Relaxed point defects in ZnTiO3 (R-3)

Each is one defect in a periodic cell, named by the atoms that it adds and removes. Nearby atoms may have rearranged, and its site needn't be the most stable one. Unless it was free, the lattice is the bulk crystal's, which may come from another functional.

Cr in place of one Zn atom (CrO48Ti16Zn15, charge -1, atomic moments summing to 4.5 μB), loosely relaxed in HSE06:
80
Lattice="-5.0711 -8.7833 0 -10.1421 0 0 -5.0711 -2.9278 -9.2494" pbc="T T T"
Ti -15.204 -8.776 -8.967
Ti -10.146 -8.801 -8.965
Ti -12.68 -4.382 -8.966
Ti -7.595 -4.394 -8.963
O -9.206 -10.218 -8.161
O -14.219 -10.144 -8.171
O -11.819 -8.952 -8.157
O -16.888 -8.949 -8.18
O -9.462 -7.264 -8.168
O -14.513 -7.238 -8.159
O -6.62 -5.772 -8.165
O -11.7 -5.747 -8.161
O -9.268 -4.568 -8.159
O -14.377 -4.481 -8.167
O -11.967 -2.851 -8.166
O -6.822 -2.877 -8.162
Zn -12.668 -7.31 -7.295
Zn -7.62 -7.333 -7.286
Zn -10.115 -2.925 -7.307
Cr -5.074 -2.931 -7.133
Zn -17.716 -10.234 -6.549
Zn -12.687 -10.223 -6.515
Zn -15.214 -5.863 -6.528
Zn -10.148 -5.867 -6.54
O -10.813 -10.42 -5.815
O -5.841 -4.167 -5.814
O -13.679 -3.023 -5.797
O -8.655 -2.935 -5.754
O -15.912 -10.29 -5.714
O -13.546 -8.599 -5.708
O -8.363 -8.63 -5.741
O -16.159 -7.405 -5.712
O -11.174 -7.385 -5.724
O -8.325 -5.988 -5.723
O -13.377 -5.904 -5.715
O -11.007 -4.228 -5.723
Ti -15.229 -8.775 -4.891
Ti -10.119 -8.749 -4.895
Ti -12.674 -4.379 -4.907
Ti -7.656 -4.412 -4.893
Ti -7.637 -7.335 -4.358
Ti -10.093 -2.936 -4.374
Ti -12.671 -7.33 -4.345
Ti -5.114 -2.928 -4.331
O -11.838 -3.092 -3.575
O -11.739 -8.692 -3.522
O -6.616 -8.691 -3.52
O -14.35 -7.489 -3.521
O -9.267 -7.476 -3.473
O -12 -5.769 -3.531
O -6.89 -5.816 -3.538
O -9.194 -4.287 -3.477
O -4.098 -4.288 -3.546
O -6.765 -3.073 -3.531
O -9.462 -1.397 -3.517
O -4.37 -1.406 -3.545
Zn -10.16 -5.857 -2.694
Zn -5.078 -5.866 -2.72
Zn -7.629 -1.453 -2.688
Zn -2.524 -1.475 -2.729
Zn -10.131 -8.786 -1.96
Zn -7.609 -4.403 -1.961
Zn -15.22 -8.78 -1.934
Zn -12.68 -4.388 -1.95
O -13.364 -8.851 -1.091
O -8.291 -8.857 -1.062
O -11.001 -7.15 -1.094
O -5.933 -7.146 -1.089
O -13.659 -5.956 -1.075
O -8.584 -5.95 -1.077
O -10.836 -4.455 -1.082
O -5.768 -4.461 -1.088
O -8.461 -2.758 -1.064
O -3.394 -2.767 -1.087
O -11.13 -1.575 -1.102
O -6.044 -1.555 -1.085
Ti -12.666 -7.319 -0.281
Ti -7.604 -7.317 -0.272
Ti -10.148 -2.924 -0.276
Ti -5.07 -2.93 -0.279

Cr in place of one Zn atom (CrO48Ti16Zn15, charge -2, atomic moments summing to 3.6 μB), loosely relaxed in HSE06:
80
Lattice="-5.0711 -8.7833 0 -10.1421 0 0 -5.0711 -2.9278 -9.2494" pbc="T T T"
Ti -15.162 -8.799 -8.994
Ti -10.184 -8.791 -8.957
Ti -12.704 -4.394 -8.971
Ti -7.628 -4.311 -9.017
O -14.219 -10.19 -8.152
O -16.876 -8.971 -8.183
O -11.828 -8.899 -8.15
O -14.512 -7.264 -8.178
O -9.463 -7.257 -8.159
O -6.586 -5.791 -8.161
O -11.71 -5.732 -8.156
O -9.298 -4.555 -8.166
O -14.39 -4.462 -8.153
O -11.997 -2.856 -8.157
O -9.233 -10.219 -8.148
O -6.782 -2.812 -8.114
Zn -7.593 -7.33 -7.351
Zn -12.688 -7.283 -7.278
Zn -10.16 -2.95 -7.297
Cr -5.068 -2.905 -7.127
Zn -15.235 -5.877 -6.567
Zn -10.136 -5.837 -6.556
Zn -17.72 -10.239 -6.538
Zn -12.671 -10.239 -6.53
O -10.817 -10.416 -5.811
O -8.35 -8.588 -5.774
O -5.915 -4.19 -5.794
O -13.755 -2.982 -5.804
O -15.882 -10.315 -5.711
O -13.537 -8.655 -5.706
O -16.159 -7.425 -5.718
O -11.162 -7.347 -5.717
O -13.45 -6.005 -5.732
O -8.289 -5.902 -5.726
O -10.942 -4.192 -5.715
O -8.558 -3.029 -5.703
Ti -15.195 -8.771 -4.891
Ti -10.128 -8.724 -4.907
Ti -12.658 -4.433 -4.885
Ti -7.591 -4.39 -4.893
Ti -7.628 -7.355 -4.39
Ti -12.672 -7.286 -4.354
Ti -10.151 -2.927 -4.345
Ti -5.041 -2.906 -4.327
O -6.901 -5.771 -3.58
O -4.356 -1.388 -3.553
O -11.741 -8.704 -3.539
O -6.615 -8.678 -3.534
O -14.359 -7.489 -3.518
O -9.252 -7.451 -3.508
O -11.97 -5.811 -3.467
O -9.131 -4.286 -3.529
O -4.106 -4.306 -3.537
O -11.8 -3.054 -3.529
O -6.729 -3.096 -3.538
O -9.448 -1.396 -3.521
Zn -5.101 -5.868 -2.7
Zn -10.108 -5.849 -2.673
Zn -7.614 -1.472 -2.701
Zn -2.526 -1.446 -2.69
Zn -10.181 -8.779 -1.986
Zn -15.196 -8.77 -1.932
Zn -12.689 -4.416 -1.947
Zn -7.627 -4.404 -1.894
O -8.337 -8.881 -1.164
O -13.36 -8.849 -1.088
O -11.011 -7.17 -1.083
O -5.936 -7.147 -1.097
O -13.669 -5.962 -1.062
O -8.617 -5.957 -1.078
O -10.843 -4.456 -1.095
O -5.779 -4.464 -1.078
O -8.486 -2.756 -1.055
O -3.413 -2.808 -1.101
O -6.062 -1.567 -1.098
O -11.13 -1.543 -1.099
Ti -12.674 -7.314 -0.266
Ti -5.056 -2.922 -0.281
Ti -7.588 -7.417 -0.221
Ti -10.208 -2.926 -0.249
